Relaxed surfaces of SnAs2 (Pnnm)

Miller indices refer to the conventional cell with roughly a = 5.2 Å, b = 6.6 Å, c = 4.2 Å. A slab's termination, or an adsorbate's site, needn't be the most stable one. Unless it was free, the lattice is the bulk crystal's, which may come from another functional.

A (011) slab (16 As and 8 Sn atoms), relaxed in r2SCAN:
24
Lattice="5.3629 0 0 0 7.9397 0 0 0 29.1384" pbc="T T F"
As 5.017 2.755 7.81
As 1.071 0.84 8.382
Sn 5.312 5.299 9.053
Sn 3.057 2.218 9.428
As 0.603 7.836 10.622
As 1.723 4.1 10.715
As 3.677 5.356 11.31
As 4.337 1.347 11.552
Sn 2.551 7.607 12.73
Sn 5.26 3.664 12.908
As 1.57 1.925 14.235
As 0.797 5.952 14.162
As 4.251 7.19 14.903
As 3.478 3.163 14.976
Sn 2.578 5.451 16.23
Sn 5.232 1.508 16.408
As 1.655 7.767 17.586
As 0.995 3.759 17.829
As 4.405 5.015 18.424
As 3.285 1.279 18.516
Sn 0.375 6.897 19.711
Sn 2.631 3.816 20.085
As 3.753 0.335 20.756
As 2.336 6.36 21.329

A (201) slab (20 As and 10 Sn atoms), relaxed in r2SCAN:
30
Lattice="6.7818 0 0 0 9.846 0 0 0 25.9882" pbc="T T F"
As 6.043 1.48 7.548
As 4.167 7.221 8.037
Sn 3.607 0.035 8.172
As 0.707 9.84 8.756
As 6.028 3.604 8.887
Sn 6.68 7.213 9.196
As 2.694 6.349 9.705
Sn 3.439 3.631 10.252
As 4.135 0.962 10.62
As 0.64 3.325 10.831
Sn 0.121 0.688 11.348
As 6.009 7.841 11.737
As 2.659 9.791 12.17
Sn 3.331 7.124 12.338
As 4.094 4.498 12.732
As 0.703 6.702 13.256
Sn 6.722 4.076 13.65
As 6.05 1.409 13.818
As 2.618 3.359 14.251
Sn 3.512 0.665 14.64
As 4.031 7.875 15.157
As 0.744 0.392 15.369
Sn 0.048 7.569 15.736
As 6.085 4.85 16.283
Sn 3.289 3.987 16.792
As 2.637 7.596 17.101
As 4.098 1.36 17.233
Sn 0.216 1.319 17.816
As 0.776 3.979 17.951
As 2.652 9.72 18.441

A (110) slab (16 As and 8 Sn atoms), relaxed in r2SCAN with the first 9 atoms held:
24
Lattice="4.1287 0 0 0 8.646 0 0 0 30.1946" pbc="T T F"
As 2.064 8.296 12.258
As 0 2.838 13.155
As 0 5.148 13.744
As 2.064 8.336 14.641
Sn 0 1.333 15.553
Sn 2.064 5.656 15.553
As 2.064 2.976 16.465
As 0 6.165 17.362
As 0 8.474 17.951
Sn 0 3.333 7.224
Sn 2.064 7.597 7.212
As 2.064 4.951 8.092
As 0 8.116 8.93
As 0 1.83 9.527
As 2.064 5.013 10.496
Sn 2.064 2.336 11.34
Sn 0 6.659 11.336
As 2.064 3.168 18.817
Sn 2.064 0.666 19.76
Sn 0 4.862 19.756
As 2.064 5.998 21.206
As 0 0.686 21.656
As 0 3.07 21.82
As 2.064 4.212 22.865

A (321) slab (64 As and 32 Sn atoms), relaxed in r2SCAN with the first 36 atoms held:
96
Lattice="10.6853 0 0 2.2277 19.0325 0 0 0 26.0938" pbc="T T F"
As 6.916 7.49 11.103
As 8.029 17.006 11.103
As 10.663 9.015 11.191
As 11.777 18.532 11.191
Sn 0.557 1.736 11.57
Sn 1.114 6.494 11.57
Sn 1.671 11.252 11.57
Sn 2.228 16.01 11.57
As 2.25 3.973 11.949
As 3.364 13.489 11.949
As 5.997 5.498 12.038
As 7.111 15.015 12.038
As 2.611 0.138 12.579
As 3.725 9.654 12.579
As 6.359 1.664 12.668
As 7.472 11.18 12.668
Sn 8.052 3.901 13.047
Sn 8.609 8.659 13.047
Sn 9.166 13.417 13.047
Sn 9.723 18.175 13.047
As 9.745 6.137 13.426
As 10.859 15.654 13.426
As 2.807 7.663 13.514
As 3.921 17.179 13.514
As 10.106 2.303 14.056
As 3.168 3.828 14.144
As 11.22 11.819 14.056
As 4.282 13.345 14.144
Sn 4.304 1.307 14.524
Sn 4.861 6.065 14.524
Sn 5.418 10.823 14.524
Sn 5.975 15.581 14.524
As 6.554 8.302 14.903
As 7.668 17.818 14.903
As 9.188 0.312 14.991
As 10.302 9.828 14.991
Sn 0.18 0.041 7.304
Sn 1.294 9.558 7.304
As 2.444 6.996 7.506
As 3.557 16.512 7.506
As 4.884 7.286 7.724
As 5.998 16.802 7.724
As 5.925 5.066 7.809
As 7.039 14.582 7.809
As 2.138 3.578 8.319
As 3.252 13.094 8.319
Sn 7.724 2.078 8.572
Sn 8.837 11.595 8.572
As 9.819 9.012 8.955
As 10.933 18.528 8.955
As 1.704 1.346 9.12
Sn 8.131 6.068 9.085
As 2.818 10.862 9.12
Sn 9.245 15.584 9.085
As 10.926 4.941 9.181
As 12.04 14.457 9.181
As 3.326 7.002 9.73
As 4.44 16.518 9.73
Sn 4.333 4.342 10.026
Sn 5.447 13.858 10.026
Sn 4.93 9.273 10.157
Sn 6.044 18.79 10.157
As 9.226 3.603 10.323
As 10.34 13.119 10.323
As 5.625 1.873 10.369
As 6.739 11.389 10.369
As 6.931 4.508 15.513
As 8.045 14.024 15.513
As 10.511 6.11 15.741
As 11.625 15.626 15.741
Sn 1.602 8.215 15.918
Sn 2.716 17.731 15.918
Sn 1.262 3.853 16.083
Sn 2.376 13.369 16.083
As 6.092 2.473 16.477
As 7.206 11.99 16.477
As 3.707 6.654 16.945
As 4.821 16.17 16.945
As 7.316 8.171 17.154
As 8.43 17.688 17.154
As 3.145 0.798 17.293
As 4.259 10.314 17.293
Sn 8.221 1.027 17.444
Sn 9.334 10.543 17.444
Sn 8.38 5.624 17.507
Sn 9.493 15.14 17.507
As 10.571 2.495 17.93
As 11.685 12.011 17.93
As 0.908 0.34 18.152
As 2.728 4.821 18.17
As 2.022 9.857 18.152
As 3.842 14.337 18.17
As 5.104 8.201 18.294
As 6.217 17.717 18.294
Sn 4.504 2.776 18.696
Sn 5.618 12.293 18.696
